Relaxed structures: P21/c As2Se3(010) on Pm-3m Mg3NF3(100)

1 cell of As2Se3(010) on 3 of Mg3NF3(100), with [100] along [010]; the film is strained by +3.5% and −2.9% in the plane and −0.2% along its normal. The learned potential PET-MAD placed the film on the substrate, for up to three pairs of terminations. DFT then relaxed up to 6 Å on each side of the interface, with the rest of the substrate held and the rest of the film rigid, and the same atoms of each slab alone.

The interface (20 As, 45 F, 45 Mg, 15 N and 30 Se atoms), relaxed in r2SCAN+rVV10:
155
Lattice="4.1812 0 0 0 12.5437 0 0 0 57.6" pbc="T T F"
F 4.176 2.088 6.596
F 2.084 4.179 6.595
F 4.176 6.27 6.596
F 2.084 8.361 6.595
F 4.176 10.451 6.596
F 2.084 12.542 6.595
Mg 2.087 2.087 6.665
Mg 2.087 6.268 6.665
Mg 2.087 10.449 6.665
N 2.087 2.088 8.718
Mg 4.178 2.087 8.692
Mg 2.085 4.179 8.69
F 4.178 4.179 8.73
N 2.087 6.269 8.718
Mg 4.178 6.269 8.692
Mg 2.085 8.36 8.69
F 4.178 8.36 8.73
Mg 4.178 10.45 8.692
N 2.087 10.451 8.718
Mg 2.085 12.541 8.69
F 4.178 12.542 8.73
F 2.087 -0.001 10.81
Mg 2.089 2.089 10.809
F 4.179 2.089 10.809
F 2.087 4.18 10.81
Mg 2.089 6.271 10.809
F 4.179 6.271 10.809
F 2.087 8.361 10.81
Mg 2.089 10.452 10.809
F 4.179 10.452 10.809
F 0 0 12.905
Mg 2.091 0 12.905
Mg 0 2.091 12.905
N 2.091 2.091 12.905
F 0 4.181 12.905
Mg 2.091 4.181 12.905
Mg 0 6.272 12.905
N 2.091 6.272 12.905
F 0 8.362 12.905
Mg 2.091 8.362 12.905
Mg 0 10.453 12.905
N 2.091 10.453 12.905
F 2.091 0 14.995
F 0 2.091 14.995
Mg 2.091 2.091 14.995
F 2.091 4.181 14.995
F 0 6.272 14.995
Mg 2.091 6.272 14.995
F 2.091 8.362 14.995
F 0 10.453 14.995
Mg 2.091 10.453 14.995
F 0 0 17.086
Mg 2.091 0 17.086
Mg 0 2.091 17.086
N 2.091 2.091 17.086
F 0 4.181 17.086
Mg 2.091 4.181 17.086
Mg 0 6.272 17.086
N 2.091 6.272 17.086
F 0 8.362 17.086
Mg 2.091 8.362 17.086
Mg 0 10.453 17.086
N 2.091 10.453 17.086
F 2.091 0 19.177
F 0 2.091 19.177
Mg 2.091 2.091 19.177
F 2.091 4.181 19.177
F 0 6.272 19.177
Mg 2.091 6.272 19.177
F 2.091 8.362 19.177
F 0 10.453 19.177
Mg 2.091 10.453 19.177
Mg 2.09 0.001 21.277
N 2.089 2.092 21.27
Mg 4.18 2.092 21.279
Mg 2.09 4.183 21.278
F 4.181 4.191 21.276
Mg 0.001 6.273 21.282
N 2.091 6.277 21.282
F 0 8.362 21.283
Mg 2.091 8.362 21.277
N 2.091 10.448 21.278
Mg 0 10.452 21.278
F 4.181 12.536 21.274
F 4.177 2.097 23.349
Mg 2.086 2.096 23.367
F 2.088 4.21 23.374
F 0.003 6.296 23.409
Mg 2.093 6.271 23.383
F 2.092 8.359 23.406
F 0.001 10.426 23.397
Mg 2.092 10.452 23.374
F 2.087 12.521 23.365
N 2.084 2.093 25.435
Mg 2.095 0.033 25.469
Mg 4.176 2.092 25.509
Mg 2.094 4.15 25.492
F 4.165 4.19 25.503
Mg 0.005 6.26 25.532
N 2.097 6.28 25.508
Mg 2.093 8.364 25.508
N 2.096 10.446 25.487
Mg 0.004 10.468 25.516
F 4.162 12.54 25.463
F 0.005 8.363 25.682
Se 1.354 11.801 28.073
Se 1.381 4.906 28.158
As 2.901 10.097 28.814
As 2.917 6.627 28.901
Se 3.653 2.099 29.029
Se 1.515 8.366 29.921
As 0.819 0.362 30.191
As 0.807 3.781 30.244
Se 3.458 11.172 30.909
Se 3.489 5.562 31.02
Se 3.277 1.796 32.907
Se 3.285 8.663 33.173
As 1.768 3.525 33.798
As 1.743 6.976 34.002
Se 1.037 11.463 34.002
As 3.833 0.712 35.002
Se 3.131 5.193 35.012
As 3.857 9.791 35.213
Se 1.196 2.394 35.836
Se 1.192 8.065 36.098
Se 1.37 11.746 37.885
Se 1.374 4.888 38.155
As 2.879 10.022 38.777
Se 3.616 2.078 38.971
As 2.914 6.571 38.992
As 0.829 0.297 39.981
Se 1.524 8.354 39.998
As 0.789 3.749 40.186
Se 3.461 11.16 40.809
Se 3.465 5.475 41.085
Se 3.277 1.796 42.864
Se 3.285 8.663 43.13
As 1.768 3.525 43.755
As 1.743 6.976 43.959
Se 1.037 11.463 43.959
As 3.833 0.712 44.959
Se 3.131 5.193 44.969
As 3.857 9.791 45.17
Se 1.196 2.394 45.793
Se 1.192 8.065 46.055
Se 1.455 11.697 47.935
Se 1.449 4.83 48.089
As 2.968 9.965 48.837
As 2.993 6.526 48.937
Se 3.676 1.998 49.023
As 0.905 0.243 50.011
Se 1.597 8.279 49.978
As 0.88 3.731 50.136
Se 3.553 11.083 50.868
Se 3.528 5.43 51.001

The strained slab of P21/c As2Se3(010) alone (20 As and 30 Se atoms), relaxed in r2SCAN+rVV10:
50
Lattice="4.1812 0 0 0 12.5437 0 0 0 38.4" pbc="T T F"
Se 1.345 11.813 7.694
Se 1.376 4.873 7.839
As 2.851 10.094 8.546
Se 3.604 2.096 8.7
As 2.88 6.606 8.688
Se 1.497 8.361 9.715
As 0.794 0.346 9.773
As 0.773 3.774 9.875
Se 3.441 11.181 10.596
Se 3.458 5.53 10.761
Se 3.176 1.875 12.625
Se 3.184 8.742 12.891
As 1.667 3.604 13.517
As 1.642 7.055 13.72
Se 0.936 11.542 13.72
As 3.732 0.791 14.72
Se 3.03 5.272 14.73
As 3.756 9.87 14.931
Se 1.095 2.473 15.554
Se 1.091 8.143 15.816
Se 1.269 11.825 17.603
Se 1.273 4.967 17.873
As 2.778 10.101 18.495
Se 3.515 2.157 18.689
As 2.813 6.65 18.71
As 0.728 0.376 19.699
Se 1.423 8.433 19.717
As 0.688 3.828 19.904
Se 3.36 11.239 20.527
Se 3.364 5.554 20.803
Se 3.176 1.875 22.582
Se 3.184 8.742 22.848
As 1.667 3.604 23.474
As 1.642 7.055 23.678
Se 0.936 11.542 23.677
As 3.732 0.791 24.677
Se 3.03 5.272 24.687
As 3.756 9.87 24.888
Se 1.095 2.473 25.512
Se 1.091 8.143 25.773
Se 1.354 11.776 27.653
Se 1.348 4.908 27.807
As 2.867 10.044 28.555
Se 3.575 2.077 28.741
As 2.892 6.605 28.655
As 0.804 0.322 29.729
Se 1.496 8.358 29.696
As 0.779 3.81 29.854
Se 3.452 11.162 30.587
Se 3.427 5.509 30.719

The interface (20 As, 45 F, 45 Mg, 15 N and 30 Se atoms), relaxed in r2SCAN+rVV10:
155
Lattice="4.1812 0 0 0 12.5437 0 0 0 60.48" pbc="T T F"
F 4.177 4.178 7.917
F 4.177 8.36 7.917
F 4.177 12.541 7.917
Mg 4.176 2.087 8.127
Mg 2.086 4.178 8.128
Mg 4.176 6.269 8.127
Mg 2.086 8.359 8.128
Mg 4.176 10.45 8.127
Mg 2.086 12.54 8.128
N 2.085 2.088 8.166
N 2.085 6.269 8.166
N 2.085 10.45 8.166
Mg 2.087 2.088 10.258
F 4.178 2.087 10.264
F 2.086 4.179 10.265
Mg 2.087 6.269 10.258
F 4.178 6.269 10.264
F 2.086 8.36 10.265
F 4.178 10.45 10.264
Mg 2.087 10.45 10.258
F 2.086 12.541 10.265
F 0 0 12.371
N 2.09 2.09 12.366
Mg 4.18 2.089 12.36
F 0 4.181 12.371
Mg 2.091 4.18 12.358
N 2.09 6.271 12.366
Mg 4.18 6.27 12.36
F 0 8.362 12.371
Mg 2.091 8.361 12.358
N 2.09 10.452 12.366
Mg 4.18 10.451 12.36
Mg 2.091 12.542 12.358
F 2.091 0 14.461
F 0 2.091 14.461
Mg 2.091 2.091 14.461
F 2.091 4.181 14.461
F 0 6.272 14.461
Mg 2.091 6.272 14.461
F 2.091 8.362 14.461
F 0 10.453 14.461
Mg 2.091 10.453 14.461
F 0 0 16.552
Mg 2.091 0 16.552
Mg 0 2.091 16.552
N 2.091 2.091 16.552
F 0 4.181 16.552
Mg 2.091 4.181 16.552
Mg 0 6.272 16.552
N 2.091 6.272 16.552
F 0 8.362 16.552
Mg 2.091 8.362 16.552
Mg 0 10.453 16.552
N 2.091 10.453 16.552
F 2.091 0 18.642
F 0 2.091 18.642
Mg 2.091 2.091 18.642
F 2.091 4.181 18.642
F 0 6.272 18.642
Mg 2.091 6.272 18.642
F 2.091 8.362 18.642
F 0 10.453 18.642
Mg 2.091 10.453 18.642
F 0 0 20.733
Mg 2.091 0 20.733
Mg 0 2.091 20.733
N 2.091 2.091 20.733
F 0 4.181 20.733
Mg 2.091 4.181 20.733
Mg 0 6.272 20.733
N 2.091 6.272 20.733
F 0 8.362 20.733
Mg 2.091 8.362 20.733
Mg 0 10.453 20.733
N 2.091 10.453 20.733
F 2.095 0.004 22.836
F 0.002 2.091 22.838
Mg 2.093 2.091 22.831
F 2.095 4.178 22.837
F 0.005 6.268 22.833
Mg 2.095 6.268 22.831
F 2.095 8.364 22.832
F 0.004 10.459 22.834
Mg 2.095 10.458 22.832
F 0.009 0.008 24.929
Mg 0.005 2.091 24.944
N 2.096 2.09 24.926
F 0.009 4.175 24.927
Mg 0.01 6.272 24.945
N 2.1 6.271 24.923
F 0.009 8.365 24.905
Mg 2.099 8.366 24.928
N 2.099 10.458 24.927
Mg 2.1 12.541 24.95
Mg 2.1 4.185 24.952
Mg 0.009 10.456 24.951
Mg 2.092 2.086 26.964
F 0.009 6.284 27.022
Mg 2.116 6.328 26.974
F 2.104 8.369 27.038
Mg 2.11 10.415 26.983
F 0.009 10.452 27.034
F 2.118 0.034 27.081
F 0.006 2.088 27.096
F 2.12 4.139 27.069
Se 1.758 5.514 29.625
Se 1.815 11.167 29.725
As 3.394 3.843 30.335
As 3.419 0.321 30.459
Se 4.106 8.362 30.565
Se 2.014 2.086 31.46
As 1.278 6.633 31.699
As 1.271 10.026 31.76
Se 3.925 4.882 32.437
Se 3.967 11.824 32.572
Se 3.774 8.046 34.436
Se 3.782 2.369 34.702
As 2.265 9.775 35.327
As 2.24 0.682 35.531
Se 1.534 5.169 35.531
As 0.149 6.962 36.53
Se 3.628 11.443 36.54
As 0.173 3.497 36.741
Se 1.693 8.643 37.365
Se 1.689 1.771 37.626
Se 1.867 5.452 39.414
Se 1.871 11.138 39.683
As 3.376 3.728 40.305
As 3.411 0.278 40.52
Se 4.113 8.328 40.5
Se 2.021 2.06 41.527
As 1.326 6.547 41.509
As 1.286 9.999 41.715
Se 3.958 4.866 42.337
Se 3.962 11.725 42.613
Se 3.774 8.046 44.393
Se 3.782 2.369 44.659
As 2.265 9.775 45.284
As 2.24 0.682 45.488
Se 1.534 5.169 45.488
As 0.149 6.962 46.488
Se 3.628 11.443 46.498
As 0.173 3.497 46.698
Se 1.693 8.643 47.322
Se 1.689 1.771 47.583
Se 1.952 5.403 49.463
Se 1.946 11.079 49.617
As 3.465 3.671 50.365
As 3.49 0.232 50.465
Se 4.173 8.248 50.552
Se 2.094 1.985 51.507
As 1.402 6.493 51.54
As 1.377 9.981 51.665
Se 4.05 4.79 52.397
Se 4.025 11.68 52.53
